Relaxed structures: amorphous Co60B26Nb14

A learned potential made each cell by melting and quenching, and DFT then relaxed it at 0 K.

A cell of the glass, with its volume free (26 B, 60 Co and 14 Nb atoms), relaxed in r2SCAN:
100
Lattice="10.1151 0 0 0 10.1151 0 0 0 10.1151" pbc="T T T"
Co 5.236 4.13 0.006
B 5.438 7.86 0.266
Co 7.388 8.389 0.37
Co 3.54 8.53 0.445
Co 7.954 1.511 0.734
Co 9.709 0.09 0.843
Nb 5.704 0.182 0.754
Co 6.43 6.143 0.773
Nb 2.164 3.563 0.884
B 6.077 2.528 1.017
Co 9.604 7.942 0.969
Co 1.598 7 1.115
Co 0.095 5.03 1.184
Co 1.889 0.841 1.417
Nb 3.944 5.989 1.432
Nb 7.85 3.995 1.528
B 1.703 8.975 1.461
Co 10.065 2.361 1.68
Co 4.12 2.256 1.784
Co 5.535 7.981 2.283
Co 8.039 7.042 2.418
Co 7.873 9.658 2.378
Co 5.525 4.092 2.545
B 0.021 6.588 2.496
B 0.593 3.873 2.739
B 6.067 6.059 2.695
B 8.41 1.713 2.823
Co 6.345 1.541 2.863
Co 3.066 8.068 2.866
B 3.507 4.118 3.021
B 2.009 9.895 3.006
Co 1.823 5.471 3.058
Co 0.607 8.407 3.072
Co 4.069 0.196 3.212
Co 9.99 0.476 3.417
Co 9.244 5.052 3.391
Nb 2.046 2.208 3.635
Co 7.403 3.359 4.125
Co 6.073 9.196 4.148
Co 4.49 2.431 4.224
Co 9.632 2.766 4.209
Nb 4.325 6.347 4.338
Co 8.268 8.65 4.447
B 0.829 4.335 4.482
Co 9.833 6.948 4.632
Nb 7.24 6.154 4.695
B 5.593 0.9 4.787
Co 7.834 0.995 4.807
Co 2.072 7.307 4.94
Co 1.914 9.816 4.874
Co 2.945 4.229 5.012
Co 5.453 4.379 4.97
B 0.057 9.029 5.022
Co 4.084 8.897 5.345
Co 9.149 4.87 5.72
B 0.835 5.827 5.838
B 7.196 4.114 6.045
Nb 0.295 1.13 6.069
B 4.281 3.255 6.094
Co 6.116 2.341 6.204
Co 6.149 7.718 6.175
Co 0.91 3.648 6.333
Nb 3.504 1.064 6.387
Co 8.645 9.451 6.561
Co 6.11 10.079 6.587
Co 8.602 2.81 6.675
Co 8.489 7.058 6.759
Co 2.449 5.698 6.891
Co 4.085 7.23 6.937
B 7.836 1.082 6.966
Nb 0.895 8.209 7.042
B 2.852 3.672 7.099
Nb 5.37 4.97 7.353
B 7.187 8.565 7.637
Co 7.97 4.945 7.702
B 1.576 0.26 7.837
Co 0.142 5.785 7.85
Co 3.13 9.053 7.879
Co 4.34 2.725 8.095
Co 1.725 2.254 8.225
B 1.482 4.297 8.178
B 5.306 0.856 8.433
Co 9.701 0.771 8.56
Co 6.793 6.883 8.552
Co 5.324 8.877 8.638
Co 7.383 0.104 8.736
Nb 6.963 2.574 8.756
Co 9.025 8.339 8.754
Co 2.374 6.95 8.915
Co 3.175 4.642 9.074
Nb 9.677 3.467 9.16
Co 4.588 6.516 9.195
B 6.963 4.884 9.401
B 0.423 7.105 9.397
Nb 3.155 0.805 9.543
B 1.187 5.387 9.618
Co 1.232 9.073 9.593
Co 8.633 6.126 9.805
B 4.932 2.133 9.892
B 0.847 1.677 10.022

A cell of the glass, with its volume free (26 B, 60 Co and 14 Nb atoms), relaxed in r2SCAN:
100
Lattice="10.1017 0 0 0 10.1017 0 0 0 10.1017" pbc="T T T"
Co 6.463 0.106 0.133
Co 9.439 4.511 0.12
Co 2.457 0.262 0.252
B 4.48 0.81 0.325
Co 7.794 6.136 0.422
Co 1.094 6.226 0.686
Co 0.518 9.114 0.744
Co 4.546 4.496 1.064
Co 7.973 1.595 1.232
B 2.576 4.948 1.167
Co 0.339 1.421 1.271
Co 7.528 8.452 1.342
Co 4.385 9.062 1.273
Co 3.217 2.47 1.369
Co 5.701 6.727 1.416
Co 3.437 6.788 1.49
Nb 7.106 3.828 1.629
B 2.278 8.484 1.708
Co 9.456 7.148 1.794
Co 5.663 1.115 2.041
B 8.971 5.192 2.02
Nb 0.796 3.862 2.308
Co 2.347 0.36 2.471
B 5.399 5.087 2.798
Co 7.3 6.133 2.915
Co 1.559 6.694 2.943
Co 8.028 10.065 2.919
B 9.241 2.102 2.997
Co 3.267 4.796 3.027
Co 4.954 3.033 3.099
Nb 0.326 9.035 3.212
B 0.817 1.52 3.304
B 8.255 7.935 3.267
Co 3.192 8.323 3.546
Co 7.177 2.034 3.647
Nb 5.969 8.591 3.565
Co 2.762 2.412 3.783
Co 8.601 3.947 3.784
Co 4.286 0.506 3.855
Co 4.856 6.452 4.134
B 1.693 5.095 4.219
Nb 9.634 6.16 4.181
Co 6.383 4.373 4.571
B 2.84 6.441 4.551
Co 9.35 0.922 4.682
Co 1.698 0.398 4.851
Nb 0.679 3.1 5.064
Co 8.645 8.578 5.133
Co 6.99 0.234 5.229
Co 7.257 6.56 5.223
B 3.293 9.434 5.16
Co 5.367 2.04 5.259
Co 1.232 7.825 5.334
Nb 3.701 4.226 5.439
B 3.773 7.719 5.552
B 8.943 4.62 5.746
B 5.568 7.591 5.766
B 0.209 9.686 5.862
Nb 7.935 2.523 6.136
Co 1.033 5.34 6.112
Co 4.993 9.509 6.17
Nb 3.252 1.415 6.543
Co 5.404 5.706 6.455
Co 0.48 1.418 6.799
B 9.72 8.345 6.804
Co 2.839 6.394 6.932
Co 9.153 6.431 6.916
Co 7.371 4.758 7.047
Co 7.051 8.257 6.999
Co 2.653 8.913 6.957
Co 8.601 0.024 7.113
B 0.992 7.427 7.41
Co 5.183 3.262 7.504
Co 2.444 3.754 7.623
B 4.069 4.988 7.739
Nb 6.206 0.983 7.833
Nb 9.899 3.79 7.797
Co 4.683 7.512 7.791
B 7.39 6.605 8.04
B 9.02 1.687 8.181
Co 0.642 9.45 8.175
B 2.445 0.209 8.352
Co 0.949 5.791 8.559
B 8.387 5.34 8.732
B 7.567 9.387 8.692
Co 4.361 9.611 8.814
Co 1.019 1.653 9.014
Co 3.479 1.903 8.979
Co 7.606 3.113 8.983
B 4.022 3.766 9.182
Nb 5.877 5.27 9.192
Nb 9.239 7.745 9.183
Co 3.229 5.642 9.416
Co 6.418 7.936 9.383
Nb 2.346 7.996 9.38
Co 8.945 0.331 9.643
B 9.401 2.496 9.892
Co 1.659 3.703 9.923
B 4.552 7.377 9.912
Co 5.552 2.558 10.055

A cell of the glass, with its volume free (26 B, 60 Co and 14 Nb atoms), relaxed in r2SCAN:
100
Lattice="10.1008 0 0 0 10.1008 0 0 0 10.1008" pbc="T T T"
Nb 1.298 9.723 0.25
Co 1.353 4.838 0.427
Co 2.394 2.584 0.62
B 2.732 6.303 0.606
B 6.025 6.531 0.636
B 9.274 8.471 0.556
Co 0.745 7.173 0.678
Nb 3.969 0.549 0.793
Co 3.026 8.169 1.098
Co 5.498 8.542 1.091
B 0.463 1.776 1.253
Co 7.917 6.866 1.278
Co 4.698 3.413 1.442
Co 6.841 4.799 1.456
Co 4.358 5.852 1.645
Nb 6.507 1.528 1.813
Co 9.426 5.063 1.768
Co 7.701 9.186 1.789
Co 8.814 2.644 1.891
Co 9.773 0.024 2.229
Co 1.232 3.52 2.417
Co 1.913 1.068 2.483
B 3.178 2.539 2.456
Co 9.696 7.608 2.575
Nb 1.876 6.21 2.859
Co 6.048 7.072 2.864
Co 1.535 8.798 3.048
B 7.681 5.678 3.08
Co 4.339 1.169 3.226
B 0.127 1.957 3.171
Co 3.351 4.266 3.292
Co 3.932 8.607 3.271
B 9.662 3.781 3.375
Co 5.646 4.666 3.353
Co 6.172 9.507 3.418
Co 8.277 1.082 3.771
B 2.765 0.088 3.935
Co 7.599 3.489 3.923
Co 7.954 7.652 3.991
B 6.297 1.341 4.144
Co 4.259 6.322 4.182
B 9.468 9.021 4.245
Co 9.243 5.5 4.289
Co 0.538 0.523 4.435
Co 5.181 2.927 4.692
Co 1.357 4.588 4.817
Nb 2.435 2.313 4.894
Co 0.438 7.358 4.868
Co 9.681 2.889 5.137
Co 6.885 5.708 5.079
B 3.356 4.716 5.183
B 3.784 7.925 5.25
Co 5.823 7.874 5.265
Co 7.615 9.521 5.36
Nb 4.695 0.15 5.495
Co 2.24 9.116 5.49
B 8.978 1.03 5.761
B 8.489 4.568 5.829
Co 7.096 1.778 5.893
B 6.82 3.789 5.942
Co 2.445 6.587 5.874
Co 4.989 4.779 6.304
Co 9.935 9.319 6.305
Nb 8.42 7.333 6.545
Co 0.759 1.347 6.622
B 0.974 3.447 6.629
B 2.763 0.714 6.674
Co 4.16 2.353 6.841
Co 0.128 5.423 6.757
B 0.84 7.712 6.817
Co 2.656 4.459 7.092
Co 3.947 8.089 7.258
Co 6.164 9.217 7.312
B 5.884 1.151 7.423
Co 5.955 6.756 7.405
Co 7.554 5.059 7.526
Co 8.221 0.278 7.622
Nb 9.07 2.893 7.663
Co 6.273 3.059 7.736
B 4.105 5.848 7.889
Co 1.853 9.47 7.856
B 4.409 3.973 8.025
B 0.129 0.318 8.243
Co 4.102 0.345 8.185
B 0.892 4.359 8.347
Nb 2.131 2.217 8.418
Nb 1.921 6.736 8.549
Co 9.835 8.386 8.634
B 5.066 8.979 9.143
Co 5.81 5.107 9.228
B 3.277 8.829 9.196
Nb 9.16 5.73 9.324
Nb 7.273 8.097 9.286
Co 6.299 0.625 9.395
Co 4.678 2.494 9.411
Co 4.419 7.068 9.533
Co 3.425 4.671 9.595
Nb 7.411 3.222 9.885
Nb 8.799 0.663 10.035
Co 10.078 3.14 9.955

A cell of the glass, with its volume free (26 B, 60 Co and 14 Nb atoms), relaxed in r2SCAN:
100
Lattice="10.1155 0 0 0 10.1155 0 0 0 10.1155" pbc="T T T"
Co 2.926 3.835 0.07
Co 5.006 7.593 0.315
B 1.937 8.666 0.251
Co 9.954 1.566 0.479
Co 5.745 10.077 0.6
Co 2.1 0.696 0.672
Co 8.171 5.63 0.65
B 6.062 5.854 0.663
Co 2.617 6.756 0.781
Co 10.004 9.105 0.905
B 3.998 0.804 1.166
Co 6.853 2.115 1.208
B 1.369 2.652 1.167
B 5.113 3.118 1.507
B 8.704 7.348 1.46
Co 3.63 9.04 1.466
Co 4.368 5.057 1.708
Co 7.491 8.907 1.711
Co 1.641 4.538 1.84
Nb 9.152 3.549 1.968
B 5.535 8.626 2.032
Co 3.299 2.479 2.095
Co 6.763 4.423 2.177
Co 0.311 6.563 2.162
Co 6.414 6.834 2.307
B 2.971 0.471 2.617
Co 0.916 1.012 2.609
B 2.343 6.172 2.646
Nb 8.6 0.586 2.696
B 9.366 8.307 2.816
Co 4.048 7.128 2.912
Nb 1.657 8.555 2.926
Nb 5.317 0.807 3.107
Co 8.351 6.071 3.28
Co 5.274 3.308 3.515
Co 7.506 2.412 3.571
Co 1.419 2.922 3.604
B 3.719 9.316 3.594
Co 3.203 4.645 3.836
Co 0.24 4.85 3.886
Co 5.569 8.607 4.05
B 8.077 4.264 4.08
Co 7.827 8.411 4.089
B 3.455 2.553 4.17
Co 10.089 9.688 4.413
Co 1.965 6.494 4.529
Co 2.465 0.632 4.627
B 0.454 1.458 4.603
Nb 5.934 5.686 4.559
Nb 9.888 7.24 4.996
Co 3.583 7.988 5.082
Co 6.835 0.659 5.243
B 8.818 1.134 5.155
Co 9.472 3.048 5.219
B 4 1.608 5.565
Co 6.935 3.214 5.608
Co 4.497 3.648 5.662
B 6.601 8.914 5.747
Co 8.437 5.173 5.877
B 7.643 7.475 5.898
Nb 2.007 3.073 6.084
Co 0.808 5.085 6.15
Co 4.672 9.858 6.082
Co 8.582 9.351 6.187
Co 5.623 7.326 6.492
Nb 1.629 8.795 6.51
Nb 3.408 5.867 6.614
Co 0.434 1.009 6.663
Co 8.221 1.508 7.143
B 7.273 6.322 7.089
B 3.883 8.27 7.084
Co 2.859 1.036 7.221
Co 5.963 4.799 7.174
Nb 5.57 1.904 7.291
B 1.086 6.673 7.391
Co 9.104 7.177 7.404
B 7.626 3.467 7.487
Co 9.864 3.326 7.621
B 10.097 5.388 7.905
Co 3.787 3.508 8.002
Nb 6.533 9.26 8.107
Co 9.271 9.413 8.316
Co 8.268 5.073 8.447
B 4.688 7.466 8.373
Co 1.902 4.994 8.456
B 9.774 1.408 8.567
Co 2.583 7.551 8.588
Co 6.445 6.588 8.849
Co 1.231 9.905 8.824
Co 1.64 2.246 8.869
Nb 3.847 9.752 9.035
Co 8.266 2.707 9.338
Co 4.176 5.637 9.264
B 6.424 1.386 9.413
Nb 6.132 3.942 9.564
Nb 0.248 6.945 9.666
Co 8.055 7.992 9.748
Co 4.534 2.061 9.922
Co 0.144 4.155 9.89
Co 8.076 0.335 9.978
